Relaxed structures from a DFT study of Ti substituting for Ru at the coincidence interface of RuAl(110) with Ti-terminated TiN(111)

They can include metastable forms and reference structures, such as a clean host or a free molecule. Learned potentials proposed many of the starting structures, and made any amorphous part.

A periodic cell (Al78N63Ru77Ti85), relaxed in r2SCAN with the first 68 atoms held:
303
Lattice="-2.9827 8.4365 0 -17.8964 -4.2182 0 0.049 0.2962 22.4024" pbc="T T T"
N -12.57 -0.913 18.349
N -15.535 -0.338 18.343
N -14.607 4.693 18.337
N -14.542 -3.151 18.364
N -17.485 -2.55 18.403
N -9.612 -1.518 18.416
N -18.515 0.248 18.357
N -7.617 0.705 18.439
N -10.617 1.309 18.4
N -13.598 1.882 18.378
N -16.556 2.457 18.387
N -19.497 3.048 18.406
N -8.658 3.514 18.415
N -11.647 4.104 18.364
N -3.623 5.074 18.389
N -6.622 5.694 18.447
N -4.571 7.875 18.431
N -4.587 0.071 18.464
N -2.596 2.283 18.455
N -5.631 2.909 18.454
N -9.627 6.313 18.472
Ti -12.896 -2.577 19.523
Ti -15.791 -1.997 19.533
Ti -11.995 2.434 19.497
Ti -0.883 2.808 19.515
Ti -14.958 3.036 19.514
Ti -12.997 5.222 19.54
Ti -4.922 6.165 19.546
Ti -7.98 -0.923 19.558
Ti -10.929 -0.317 19.562
Ti -13.887 0.222 19.587
Ti -2.849 0.608 19.623
Ti -16.855 0.752 19.596
Ti -5.904 1.201 19.615
Ti -8.972 1.828 19.593
Ti -3.946 3.429 19.582
Ti -17.883 3.623 19.553
Ti -7.011 4.033 19.61
Ti -10.038 4.619 19.611
Ti -1.94 5.539 19.564
Ti -7.95 6.827 19.589
Ti -2.895 8.449 19.572
Ru -15.34 4.634 21.64
Ru -18.453 4.808 21.649
Ru -12.335 0.42 21.672
Ru -9.36 0.365 21.673
Ru -15.378 0.53 21.69
Ru -18.414 0.641 21.697
Ru -0.652 0.641 21.748
Ru -12.19 4.625 21.726
Ru -3.452 4.836 21.716
Ru -6.486 0.363 21.788
Ru -9.165 4.659 21.817
Ru -6.302 4.822 21.774
Al -10.859 -1.746 21.929
Al -13.932 -1.593 21.899
Al -17.003 -1.483 21.92
Ru -3.638 0.549 21.852
Al -13.752 2.548 21.922
Al -10.732 2.527 21.921
Al -16.845 2.63 21.941
Al -7.798 2.546 21.99
Al -4.996 2.647 22.024
Al -2.088 2.718 21.974
Al -19.919 2.755 21.967
Al -10.791 6.669 22.092
Al -4.99 6.977 22.1
Al -7.888 6.814 22.215
Al -16.934 -3.952 1.501
Ru -15.443 -1.875 1.532
Ru -12.424 -1.935 1.526
Al -16.937 0.246 1.506
Al -13.906 0.189 1.488
Al -10.909 0.157 1.505
Ru -15.399 2.309 1.54
Al -16.916 4.435 1.485
Al -13.892 4.379 1.501
Al -2.032 4.482 1.549
Ru -9.434 -1.967 1.6
Ru -18.442 -1.842 1.586
Al -7.981 0.176 1.569
Al -2.055 0.267 1.615
Ru -12.384 2.273 1.555
Ru -9.419 2.282 1.596
Ru -6.465 2.316 1.644
Ru -18.423 2.361 1.557
Ru -3.511 2.358 1.634
Al -10.885 4.367 1.599
Al -4.969 4.453 1.629
Ru -3.507 6.596 1.636
Al -5.009 0.223 1.669
Al -7.899 4.409 1.669
Ru -9.443 6.494 1.736
Ru -6.461 6.564 1.74
Al -13.922 -1.902 3.644
Ru -18.418 0.218 3.645
Ru -15.417 0.213 3.601
Ru -12.419 0.197 3.611
Ru -0.464 0.23 3.628
Ru -18.396 4.439 3.627
Ru -15.415 4.418 3.617
Al -16.908 -1.883 3.677
Al -10.939 -1.914 3.683
Ru -9.452 0.196 3.667
Ru -6.522 0.204 3.682
Al -19.883 2.321 3.723
Al -16.92 2.319 3.66
Al -13.917 2.307 3.652
Al -10.922 2.312 3.706
Al -2.011 2.328 3.749
Ru -12.436 4.403 3.662
Ru -9.44 4.423 3.732
Ru -3.492 4.44 3.72
Ru -3.495 0.229 3.752
Al -7.966 2.327 3.762
Al -4.979 2.324 3.793
Ru -6.451 4.438 3.767
Al -10.969 6.518 3.778
Al -7.948 6.545 3.846
Al -4.968 6.553 3.814
Al -16.91 0.202 5.699
Al -13.926 0.209 5.674
Al -10.931 0.228 5.732
Al -5.141 0.228 5.709
Al -1.824 0.209 5.662
Al -16.908 4.42 5.735
Ru -18.374 -1.908 5.815
Ru -15.402 -1.914 5.759
Ru -12.426 -1.893 5.764
Ru -9.467 -1.879 5.838
Al -7.976 0.232 5.817
Ru -18.393 2.299 5.805
Ru -15.423 2.318 5.754
Ru -12.45 2.335 5.772
Ru -9.463 2.348 5.848
Al -19.869 4.413 5.765
Al -13.934 4.438 5.751
Al -10.968 4.442 5.802
Al -1.992 4.39 5.803
Ru -6.489 2.351 5.891
Al -4.963 4.421 5.876
Al -7.974 4.465 5.861
Ru -3.46 6.508 5.867
Ru -9.48 6.55 5.892
Ru -3.476 2.151 6.031
Ru -6.464 6.714 6.061
Al -13.888 -1.91 7.835
Ru -15.417 0.184 7.77
Ru -12.445 0.249 7.777
Ti -3.439 0.181 7.777
Al -13.982 2.343 7.847
Al -16.853 -1.954 7.89
Al -10.943 -1.862 7.91
Ru -18.341 0.193 7.884
Ru -0.56 0.156 7.923
Ru -9.464 0.272 7.911
Al -16.901 2.319 7.886
Al -11.015 2.365 7.908
Ru -18.389 4.395 7.884
Ru -15.422 4.441 7.869
Ru -12.476 4.467 7.911
Ru -6.402 0.245 7.983
Al -19.858 2.269 7.97
Al -7.993 2.369 8.008
Al -1.824 2.366 8.006
Ru -3.436 4.347 7.971
Ru -9.53 4.442 7.966
Ru -6.511 4.483 7.977
Al -4.841 6.398 8.044
Al -10.981 6.589 8.002
Al -5.081 2.413 8.055
Al -8.098 6.475 8.053
Al -13.945 0.227 9.699
Al -16.822 0.075 9.825
Al -11.044 0.367 9.817
Al -19.761 4.327 9.938
Al -16.839 4.4 9.891
Al -14.033 4.498 9.924
Al -7.98 0.351 9.973
Al -1.889 4.295 9.968
Al -5.017 4.425 9.983
Al -11.119 4.506 10.002
Al -8.096 4.488 10.006
Ru -15.211 -1.945 10.064
Ru -12.365 -1.758 10.126
Al -1.776 0.078 10.091
Al -4.972 0.212 10.081
Ru -15.527 2.228 10.143
Ru -12.672 2.378 10.097
Ru -18.188 -2.018 10.171
Ru -9.49 -1.753 10.242
Ru -18.378 2.226 10.198
Ru -3.394 2.224 10.222
Ru -9.652 2.405 10.187
Ru -3.411 6.375 10.226
Ru -6.461 6.568 10.177
Ru -6.512 2.421 10.285
Ru -9.508 6.61 10.251
Ti -12.952 -2.582 12.302
Ti -16.003 -1.989 12.296
Ti -13.89 0.23 12.324
Ti -11.799 2.437 12.304
Ti -14.826 3.023 12.307
Ti -3.951 3.429 12.345
Ti -17.893 3.627 12.333
Ti -12.868 5.228 12.323
Ti -4.982 6.308 12.322
Ti -7.954 6.836 12.336
Ti -7.93 -1.064 12.357
Ti -10.877 -0.456 12.357
Ti -3.07 0.611 12.389
Ti -16.919 0.89 12.371
Ti -5.962 1.2 12.418
Ti -8.841 1.835 12.374
Ti -1.04 2.824 12.358
Ti -6.883 4.017 12.419
Ti -9.844 4.622 12.42
Ti -1.998 5.728 12.361
Ti -3.051 8.467 12.417
N -12.212 0.743 13.442
N -11.239 -2.085 13.477
N -14.268 -1.451 13.453
N -17.266 -0.82 13.489
N -9.244 0.137 13.499
N -1.371 1.167 13.519
N -15.217 1.362 13.469
N -18.214 1.981 13.529
N -13.18 3.541 13.499
N -2.34 4.005 13.51
N -16.208 4.147 13.461
N -5.277 4.595 13.526
N -19.237 4.774 13.466
N -8.241 5.174 13.542
N -11.222 5.747 13.517
N -6.286 -0.47 13.57
N -4.314 1.772 13.553
N -7.234 2.365 13.586
N -10.191 2.952 13.551
N -3.324 6.806 13.559
N -6.303 7.392 13.573
Ti -14.588 -3.135 14.645
Ti -17.562 -2.522 14.693
Ti -9.577 -1.545 14.702
Ti -12.574 -0.93 14.675
Ti -15.573 -0.321 14.669
Ti -18.569 0.3 14.706
Ti -7.617 0.676 14.749
Ti -10.57 1.275 14.691
Ti -13.542 1.862 14.657
Ti -2.647 2.299 14.72
Ti -16.533 2.491 14.679
Ti -19.524 3.113 14.711
Ti -11.567 4.093 14.726
Ti -14.567 4.7 14.674
Ti -3.641 5.129 14.713
Ti -6.616 5.71 14.728
Ti -9.577 6.295 14.733
Ti -4.641 0.083 14.776
Ti -5.603 2.896 14.763
Ti -8.573 3.499 14.77
Ti -4.633 7.931 14.753
N -12.906 -2.605 15.908
N -15.883 -2.004 15.924
N -10.922 -0.391 15.935
N -13.903 0.207 15.91
N -16.88 0.807 15.929
N -11.913 2.414 15.934
N -14.894 3.013 15.916
N -17.874 3.625 15.933
N -12.91 5.235 15.937
N -7.934 -0.99 15.982
N -2.972 0.624 15.995
N -5.949 1.225 16.01
N -8.929 1.82 15.98
N -0.978 2.822 15.956
N -3.963 3.43 15.984
N -6.943 4.043 16.001
N -9.927 4.642 15.983
N -1.971 5.637 15.96
N -4.957 6.247 15.988
N -7.935 6.848 16.007
N -2.964 8.45 15.963
Ti -14.213 -1.466 17.145
Ti -13.266 3.557 17.149
Ti -11.24 -2.057 17.172
Ti -17.205 -0.875 17.17
Ti -6.282 -0.45 17.242
Ti -9.282 0.164 17.215
Ti -12.261 0.759 17.183
Ti -1.291 1.14 17.229
Ti -15.222 1.345 17.19
Ti -18.197 1.922 17.199
Ti -7.271 2.356 17.243
Ti -10.273 2.962 17.191
Ti -2.313 3.941 17.209
Ti -16.231 4.162 17.156
Ti -5.304 4.565 17.238
Ti -19.193 4.758 17.195
Ti -11.269 5.781 17.224
Ti -3.269 6.755 17.214
Ti -6.265 7.377 17.249
Ti -4.268 1.753 17.273
Ti -8.297 5.193 17.259

A periodic cell (Al78N63Ru77Ti85), relaxed in r2SCAN with the first 68 atoms held:
303
Lattice="-2.9827 8.4365 0 -17.8964 -4.2182 0 0.049 0.2962 22.4024" pbc="T T T"
N -12.57 -0.913 18.349
N -15.535 -0.338 18.343
N -14.607 4.693 18.337
N -14.542 -3.151 18.364
N -17.485 -2.55 18.403
N -9.612 -1.518 18.416
N -18.515 0.248 18.357
N -7.617 0.705 18.439
N -10.617 1.309 18.4
N -13.598 1.882 18.378
N -16.556 2.457 18.387
N -19.497 3.048 18.406
N -8.658 3.514 18.415
N -11.647 4.104 18.364
N -3.623 5.074 18.389
N -6.622 5.694 18.447
N -4.571 7.875 18.431
N -4.587 0.071 18.464
N -2.596 2.283 18.455
N -5.631 2.909 18.454
N -9.627 6.313 18.472
Ti -12.896 -2.577 19.523
Ti -15.791 -1.997 19.533
Ti -11.995 2.434 19.497
Ti -0.883 2.808 19.515
Ti -14.958 3.036 19.514
Ti -12.997 5.222 19.54
Ti -4.922 6.165 19.546
Ti -7.98 -0.923 19.558
Ti -10.929 -0.317 19.562
Ti -13.887 0.222 19.587
Ti -2.849 0.608 19.623
Ti -16.855 0.752 19.596
Ti -5.904 1.201 19.615
Ti -8.972 1.828 19.593
Ti -3.946 3.429 19.582
Ti -17.883 3.623 19.553
Ti -7.011 4.033 19.61
Ti -10.038 4.619 19.611
Ti -1.94 5.539 19.564
Ti -7.95 6.827 19.589
Ti -2.895 8.449 19.572
Ru -15.34 4.634 21.64
Ru -18.453 4.808 21.649
Ru -12.335 0.42 21.672
Ru -9.36 0.365 21.673
Ru -15.378 0.53 21.69
Ru -18.414 0.641 21.697
Ru -0.652 0.641 21.748
Ru -12.19 4.625 21.726
Ru -3.452 4.836 21.716
Ru -6.486 0.363 21.788
Ru -9.165 4.659 21.817
Ru -6.302 4.822 21.774
Al -10.859 -1.746 21.929
Al -13.932 -1.593 21.899
Al -17.003 -1.483 21.92
Ru -3.638 0.549 21.852
Al -13.752 2.548 21.922
Al -10.732 2.527 21.921
Al -16.845 2.63 21.941
Al -7.798 2.546 21.99
Al -4.996 2.647 22.024
Al -2.088 2.718 21.974
Al -19.919 2.755 21.967
Al -10.791 6.669 22.092
Al -4.99 6.977 22.1
Al -7.888 6.814 22.215
Al -16.949 -3.95 1.531
Ru -15.445 -1.88 1.533
Ru -12.425 -1.933 1.523
Al -16.936 0.244 1.503
Al -13.906 0.187 1.492
Al -10.905 0.158 1.515
Ru -15.401 2.304 1.54
Al -16.917 4.435 1.485
Al -13.909 4.381 1.47
Al -2.027 4.484 1.54
Ru -9.43 -1.959 1.599
Ru -18.442 -1.842 1.587
Al -7.953 0.175 1.609
Al -2.043 0.267 1.625
Ru -12.385 2.272 1.554
Ru -9.413 2.276 1.6
Ru -6.459 2.308 1.645
Ru -18.424 2.362 1.561
Ru -3.504 2.352 1.63
Al -10.873 4.367 1.588
Al -4.942 4.452 1.591
Ru -3.502 6.604 1.637
Al -5.018 0.216 1.683
Al -7.905 4.402 1.653
Ru -9.438 6.497 1.733
Ru -6.456 6.566 1.74
Al -13.917 -1.902 3.646
Ru -18.416 0.222 3.644
Ru -15.425 0.203 3.603
Ru -12.419 0.2 3.614
Ru -18.398 4.438 3.632
Ru -15.418 4.418 3.614
Ru -12.472 4.407 3.597
Al -16.916 -1.892 3.675
Al -10.943 -1.899 3.686
Ru -9.436 0.199 3.686
Ru -0.499 0.234 3.692
Al -19.888 2.336 3.725
Al -16.915 2.319 3.661
Al -13.927 2.298 3.656
Al -10.92 2.308 3.71
Al -2.008 2.326 3.743
Ru -9.434 4.412 3.729
Ru -6.407 4.434 3.69
Ru -3.475 4.445 3.705
Ru -6.478 0.2 3.762
Ru -3.49 0.217 3.751
Al -7.952 2.316 3.776
Al -4.964 2.314 3.779
Al -10.949 6.524 3.782
Al -7.96 6.535 3.844
Al -4.948 6.559 3.809
Al -11.107 4.426 5.624
Al -16.917 0.195 5.705
Al -13.932 0.202 5.674
Al -10.929 0.239 5.74
Al -16.897 4.419 5.737
Al -13.932 4.434 5.74
Al -7.808 4.425 5.702
Ru -18.381 -1.923 5.816
Ru -15.409 -1.919 5.756
Ru -12.425 -1.897 5.769
Ru -9.456 -1.873 5.841
Al -1.971 0.201 5.831
Ru -18.393 2.298 5.805
Ru -15.431 2.313 5.761
Ru -12.459 2.32 5.77
Al -19.868 4.41 5.776
Al -4.959 4.42 5.846
Al -1.987 4.407 5.794
Al -7.962 0.226 5.851
Al -4.969 0.193 5.874
Ru -6.449 2.311 5.889
Ru -3.471 2.305 5.883
Ru -6.447 6.543 5.902
Ru -3.456 6.518 5.87
Ru -9.457 2.488 5.983
Ru -9.46 6.386 6.046
Al -13.893 -1.939 7.836
Ru -15.424 0.169 7.775
Ru -12.468 0.202 7.79
Al -13.979 2.327 7.844
Ti -9.53 4.477 7.757
Al -16.851 -1.965 7.892
Al -10.931 -1.872 7.912
Ru -18.368 0.149 7.879
Ru -0.448 0.15 7.927
Ru -9.494 0.311 7.918
Al -16.906 2.29 7.893
Al -11.119 2.266 7.923
Ru -18.364 4.382 7.885
Ru -15.393 4.427 7.873
Ru -12.34 4.47 7.912
Al -8.084 -1.725 8.046
Ru -6.446 0.215 7.993
Ru -3.423 0.225 7.988
Al -19.849 2.259 7.972
Al -7.884 2.276 8.025
Al -4.967 2.318 8.026
Al -1.927 2.279 7.978
Ru -6.567 4.448 7.971
Ru -3.463 4.387 7.957
Al -4.946 6.504 8.007
Al -7.862 6.646 8.058
Al -13.956 0.21 9.711
Al -16.835 0.06 9.822
Al -11.046 0.377 9.846
Al -19.744 4.317 9.944
Al -1.908 4.294 9.949
Al -16.822 4.387 9.893
Al -14.008 4.5 9.917
Al -1.833 0.097 10.004
Al -4.901 0.215 10.034
Al -7.987 0.358 9.985
Al -5.009 4.415 9.966
Ru -15.207 -1.96 10.071
Ru -12.355 -1.773 10.128
Ru -15.522 2.215 10.144
Ru -12.673 2.373 10.093
Ru -9.629 2.472 10.117
Al -11.164 4.539 10.101
Al -8.053 4.508 10.055
Ru -18.192 -2.034 10.171
Ru -9.492 -1.722 10.243
Ru -18.374 2.204 10.201
Ru -3.42 6.395 10.221
Ru -6.445 6.526 10.236
Ru -9.492 6.615 10.206
Ru -3.372 2.252 10.268
Ru -6.494 2.398 10.275
Ti -12.962 -2.58 12.302
Ti -16.008 -1.987 12.296
Ti -7.933 -1.072 12.347
Ti -13.892 0.233 12.33
Ti -8.845 1.838 12.343
Ti -11.802 2.439 12.305
Ti -1.044 2.825 12.344
Ti -14.833 3.025 12.308
Ti -17.897 3.63 12.334
Ti -12.878 5.224 12.344
Ti -4.977 6.305 12.33
Ti -7.951 6.829 12.332
Ti -10.882 -0.463 12.373
Ti -3.062 0.614 12.383
Ti -16.92 0.894 12.37
Ti -5.955 1.203 12.402
Ti -3.951 3.434 12.362
Ti -6.873 4.024 12.426
Ti -9.837 4.62 12.436
Ti -2.001 5.737 12.351
Ti -3.058 8.468 12.404
N -12.214 0.743 13.448
N -16.261 -3.661 13.464
N -11.246 -2.085 13.486
N -14.272 -1.448 13.456
N -17.268 -0.816 13.487
N -9.241 0.138 13.494
N -1.37 1.17 13.514
N -15.218 1.364 13.471
N -18.217 1.983 13.528
N -10.19 2.949 13.543
N -13.181 3.539 13.5
N -2.339 4.009 13.51
N -16.212 4.148 13.462
N -5.276 4.6 13.535
N -8.235 5.175 13.547
N -11.22 5.745 13.519
N -6.286 -0.47 13.558
N -4.309 1.77 13.553
N -7.239 2.359 13.574
N -3.322 6.809 13.562
N -6.303 7.394 13.575
Ti -14.591 -3.134 14.646
Ti -17.566 -2.519 14.689
Ti -9.573 -1.546 14.703
Ti -12.576 -0.932 14.68
Ti -15.575 -0.319 14.671
Ti -18.569 0.303 14.704
Ti -7.618 0.676 14.735
Ti -10.568 1.276 14.689
Ti -13.543 1.865 14.658
Ti -2.645 2.297 14.722
Ti -16.536 2.492 14.679
Ti -19.527 3.116 14.71
Ti -11.565 4.094 14.73
Ti -14.572 4.701 14.678
Ti -3.64 5.133 14.72
Ti -6.616 5.712 14.733
Ti -9.577 6.299 14.734
Ti -4.643 0.085 14.771
Ti -5.606 2.894 14.763
Ti -8.573 3.495 14.765
Ti -4.633 7.934 14.751
N -12.908 -2.605 15.911
N -15.885 -2.003 15.924
N -10.922 -0.39 15.935
N -13.904 0.208 15.911
N -16.882 0.808 15.929
N -11.911 2.413 15.934
N -14.896 3.013 15.917
N -17.875 3.626 15.934
N -12.91 5.235 15.939
N -7.934 -0.989 15.98
N -2.972 0.624 15.994
N -5.951 1.224 16.007
N -8.929 1.819 15.976
N -0.978 2.823 15.956
N -3.964 3.431 15.985
N -6.943 4.041 16.002
N -9.925 4.642 15.982
N -1.97 5.638 15.959
N -4.956 6.25 15.991
N -7.936 6.85 16.007
N -2.965 8.452 15.962
Ti -14.214 -1.465 17.146
Ti -11.241 -2.057 17.173
Ti -17.206 -0.875 17.168
Ti -6.282 -0.45 17.241
Ti -9.281 0.164 17.213
Ti -12.261 0.76 17.183
Ti -1.291 1.141 17.229
Ti -15.222 1.345 17.191
Ti -18.197 1.922 17.199
Ti -7.271 2.355 17.24
Ti -10.273 2.962 17.191
Ti -13.266 3.558 17.15
Ti -2.313 3.941 17.209
Ti -16.231 4.162 17.157
Ti -5.304 4.564 17.24
Ti -19.194 4.759 17.194
Ti -11.268 5.78 17.225
Ti -3.27 6.755 17.214
Ti -6.265 7.378 17.248
Ti -4.268 1.754 17.272
Ti -8.296 5.193 17.259

A periodic cell (Al78N63Ru77Ti85), relaxed in r2SCAN with the first 68 atoms held:
303
Lattice="-2.9827 8.4365 0 -17.8964 -4.2182 0 0.049 0.2962 22.4024" pbc="T T T"
N -12.57 -0.913 18.349
N -15.535 -0.338 18.343
N -14.607 4.693 18.337
N -14.542 -3.151 18.364
N -17.485 -2.55 18.403
N -9.612 -1.518 18.416
N -18.515 0.248 18.357
N -7.617 0.705 18.439
N -10.617 1.309 18.4
N -13.598 1.882 18.378
N -16.556 2.457 18.387
N -19.497 3.048 18.406
N -8.658 3.514 18.415
N -11.647 4.104 18.364
N -3.623 5.074 18.389
N -6.622 5.694 18.447
N -4.571 7.875 18.431
N -4.587 0.071 18.464
N -2.596 2.283 18.455
N -5.631 2.909 18.454
N -9.627 6.313 18.472
Ti -12.896 -2.577 19.523
Ti -15.791 -1.997 19.533
Ti -11.995 2.434 19.497
Ti -0.883 2.808 19.515
Ti -14.958 3.036 19.514
Ti -12.997 5.222 19.54
Ti -4.922 6.165 19.546
Ti -7.98 -0.923 19.558
Ti -10.929 -0.317 19.562
Ti -13.887 0.222 19.587
Ti -2.849 0.608 19.623
Ti -16.855 0.752 19.596
Ti -5.904 1.201 19.615
Ti -8.972 1.828 19.593
Ti -3.946 3.429 19.582
Ti -17.883 3.623 19.553
Ti -7.011 4.033 19.61
Ti -10.038 4.619 19.611
Ti -1.94 5.539 19.564
Ti -7.95 6.827 19.589
Ti -2.895 8.449 19.572
Ru -15.34 4.634 21.64
Ru -18.453 4.808 21.649
Ru -12.335 0.42 21.672
Ru -9.36 0.365 21.673
Ru -15.378 0.53 21.69
Ru -18.414 0.641 21.697
Ru -0.652 0.641 21.748
Ru -12.19 4.625 21.726
Ru -3.452 4.836 21.716
Ru -6.486 0.363 21.788
Ru -9.165 4.659 21.817
Ru -6.302 4.822 21.774
Al -10.859 -1.746 21.929
Al -13.932 -1.593 21.899
Al -17.003 -1.483 21.92
Ru -3.638 0.549 21.852
Al -13.752 2.548 21.922
Al -10.732 2.527 21.921
Al -16.845 2.63 21.941
Al -7.798 2.546 21.99
Al -4.996 2.647 22.024
Al -2.088 2.718 21.974
Al -19.919 2.755 21.967
Al -10.791 6.669 22.092
Al -4.99 6.977 22.1
Al -7.888 6.814 22.215
Al -16.954 -3.952 1.534
Ru -15.446 -1.879 1.533
Ru -12.422 -1.935 1.525
Al -16.933 0.246 1.503
Al -13.91 0.186 1.488
Al -10.905 0.157 1.509
Ru -15.397 2.309 1.541
Al -16.914 4.437 1.484
Al -13.889 4.381 1.501
Al -2.011 4.484 1.514
Ru -9.431 -1.959 1.599
Ru -18.439 -1.843 1.584
Al -7.953 0.178 1.609
Al -2.046 0.267 1.629
Ru -12.388 2.268 1.554
Ru -9.416 2.28 1.598
Ru -6.462 2.31 1.646
Ru -18.42 2.367 1.558
Ru -3.507 2.353 1.632
Al -10.903 4.366 1.569
Al -4.973 4.452 1.616
Ru -3.505 6.6 1.638
Al -5.013 0.221 1.686
Al -7.892 4.408 1.654
Ru -9.44 6.501 1.734
Ru -6.458 6.571 1.74
Al -13.921 -1.903 3.639
Ru -18.408 0.224 3.639
Ru -15.421 0.207 3.603
Ru -12.422 0.192 3.609
Ru -18.395 4.442 3.629
Ru -15.41 4.419 3.617
Ru -3.44 4.446 3.649
Al -16.921 -1.896 3.678
Al -10.932 -1.909 3.683
Ru -9.442 0.203 3.674
Ru -0.508 0.223 3.693
Al -19.878 2.343 3.72
Al -16.913 2.323 3.66
Al -13.917 2.306 3.657
Al -10.934 2.301 3.704
Al -1.994 2.318 3.742
Ru -12.436 4.407 3.66
Ru -9.484 4.417 3.669
Ru -6.469 0.217 3.761
Ru -3.494 0.219 3.768
Al -7.951 2.321 3.771
Al -4.978 2.329 3.792
Ru -6.455 4.43 3.753
Al -10.963 6.542 3.78
Al -7.949 6.541 3.846
Al -4.967 6.543 3.817
Al -16.918 0.192 5.705
Al -13.929 0.211 5.673
Al -10.937 0.22 5.727
Al -16.9 4.418 5.734
Al -8.125 4.438 5.69
Al -4.806 4.42 5.693
Ru -18.384 -1.926 5.822
Ru -15.401 -1.914 5.753
Ru -12.43 -1.895 5.759
Ru -9.462 -1.879 5.839
Al -7.965 0.249 5.841
Al -1.976 0.176 5.844
Ru -18.387 2.299 5.804
Ru -15.427 2.315 5.759
Ru -12.449 2.336 5.778
Ru -9.472 2.332 5.843
Al -19.865 4.416 5.769
Al -13.928 4.437 5.752
Al -10.965 4.447 5.798
Al -1.976 4.406 5.781
Al -4.979 0.219 5.892
Ru -3.462 2.29 5.881
Ru -3.448 6.528 5.862
Ru -9.471 6.572 5.894
Ru -6.473 2.497 6.051
Ru -6.462 6.366 6.06
Al -13.884 -1.909 7.832
Ru -15.421 0.185 7.773
Ru -12.449 0.251 7.773
Al -13.978 2.344 7.848
Ti -6.497 4.44 7.778
Al -16.838 -1.942 7.887
Al -10.959 -1.886 7.904
Ru -18.379 0.148 7.88
Ru -9.505 0.23 7.919
Ru -0.425 0.185 7.937
Al -16.915 2.292 7.892
Al -11.002 2.38 7.912
Ru -18.364 4.393 7.88
Ru -15.418 4.43 7.869
Ru -3.527 4.387 7.948
Ru -12.455 4.467 7.917
Ru -3.428 0.147 7.988
Ru -6.501 0.29 8.002
Al -19.844 2.266 7.971
Al -8.122 2.271 8.038
Al -1.947 2.261 7.982
Ru -9.406 4.474 7.951
Al -10.971 6.588 8.001
Al -4.825 6.584 8.036
Al -4.848 2.214 8.062
Al -8.084 6.665 8.055
Al -13.944 0.23 9.699
Al -16.839 0.071 9.818
Al -11.066 0.367 9.826
Al -1.928 4.294 9.939
Al -16.835 4.394 9.893
Al -14.03 4.496 9.924
Al -1.837 0.099 10.011
Al -4.897 0.193 10.026
Al -8.011 0.356 10.006
Al -19.728 4.336 9.952
Al -4.928 4.407 10.036
Al -11.092 4.521 9.993
Ru -15.206 -1.94 10.065
Ru -12.368 -1.764 10.126
Ru -15.528 2.222 10.143
Ru -12.67 2.386 10.097
Al -8.168 4.507 10.09
Ru -18.193 -2.02 10.168
Ru -9.495 -1.764 10.242
Ru -18.379 2.203 10.201
Ru -9.664 2.406 10.193
Ru -6.487 2.44 10.223
Ru -3.411 6.419 10.225
Ru -6.457 6.457 10.171
Ru -9.51 6.655 10.244
Ru -3.367 2.228 10.277
Ti -12.953 -2.583 12.302
Ti -16.007 -1.99 12.293
Ti -13.888 0.229 12.325
Ti -11.803 2.436 12.307
Ti -1.043 2.824 12.344
Ti -14.826 3.022 12.306
Ti -17.893 3.628 12.335
Ti -12.867 5.228 12.322
Ti -4.982 6.297 12.325
Ti -7.951 6.822 12.328
Ti -7.926 -1.059 12.362
Ti -10.873 -0.456 12.359
Ti -3.06 0.622 12.395
Ti -16.916 0.891 12.368
Ti -5.963 1.196 12.37
Ti -8.843 1.832 12.385
Ti -3.945 3.428 12.389
Ti -6.874 4.025 12.41
Ti -9.853 4.621 12.439
Ti -1.996 5.735 12.355
Ti -3.059 8.466 12.405
N -12.212 0.742 13.444
N -11.238 -2.085 13.477
N -14.269 -1.45 13.452
N -17.265 -0.819 13.486
N -9.243 0.137 13.504
N -1.368 1.168 13.517
N -15.215 1.361 13.469
N -18.213 1.981 13.528
N -13.181 3.541 13.501
N -2.334 4.009 13.515
N -16.207 4.147 13.461
N -5.277 4.598 13.536
N -19.242 4.773 13.463
N -8.239 5.172 13.544
N -11.224 5.749 13.521
N -6.281 -0.465 13.561
N -4.317 1.764 13.552
N -7.23 2.362 13.569
N -10.191 2.949 13.555
N -3.323 6.806 13.56
N -6.304 7.391 13.564
Ti -14.587 -3.135 14.644
Ti -17.564 -2.521 14.689
Ti -9.574 -1.546 14.704
Ti -12.574 -0.931 14.675
Ti -15.572 -0.321 14.669
Ti -18.568 0.3 14.704
Ti -7.611 0.679 14.745
Ti -10.572 1.276 14.695
Ti -13.543 1.862 14.657
Ti -2.641 2.297 14.728
Ti -16.534 2.491 14.678
Ti -19.525 3.115 14.709
Ti -11.566 4.093 14.729
Ti -14.568 4.7 14.674
Ti -3.64 5.134 14.722
Ti -6.614 5.711 14.726
Ti -9.575 6.297 14.735
Ti -4.632 7.929 14.749
Ti -4.642 0.084 14.77
Ti -5.609 2.89 14.758
Ti -8.571 3.499 14.769
N -12.906 -2.606 15.908
N -15.883 -2.004 15.923
N -10.922 -0.391 15.936
N -13.902 0.206 15.91
N -16.88 0.807 15.928
N -11.913 2.413 15.936
N -14.895 3.013 15.916
N -17.874 3.625 15.932
N -12.91 5.236 15.938
N -7.933 -0.989 15.981
N -2.972 0.622 15.995
N -5.949 1.225 16.007
N -8.927 1.82 15.979
N -0.976 2.823 15.957
N -3.964 3.43 15.985
N -6.942 4.041 16
N -9.926 4.642 15.983
N -1.969 5.637 15.96
N -4.958 6.249 15.989
N -7.935 6.849 16.005
N -2.964 8.451 15.961
Ti -14.213 -1.466 17.145
Ti -13.266 3.557 17.15
Ti -11.241 -2.057 17.172
Ti -17.205 -0.875 17.169
Ti -6.282 -0.45 17.241
Ti -9.281 0.164 17.215
Ti -12.261 0.759 17.183
Ti -1.291 1.139 17.228
Ti -15.222 1.345 17.19
Ti -18.197 1.922 17.199
Ti -7.271 2.355 17.243
Ti -10.271 2.963 17.192
Ti -2.312 3.941 17.21
Ti -16.231 4.162 17.156
Ti -5.304 4.564 17.238
Ti -19.193 4.759 17.194
Ti -11.268 5.781 17.225
Ti -3.269 6.755 17.214
Ti -6.265 7.377 17.248
Ti -4.268 1.754 17.272
Ti -8.296 5.194 17.259
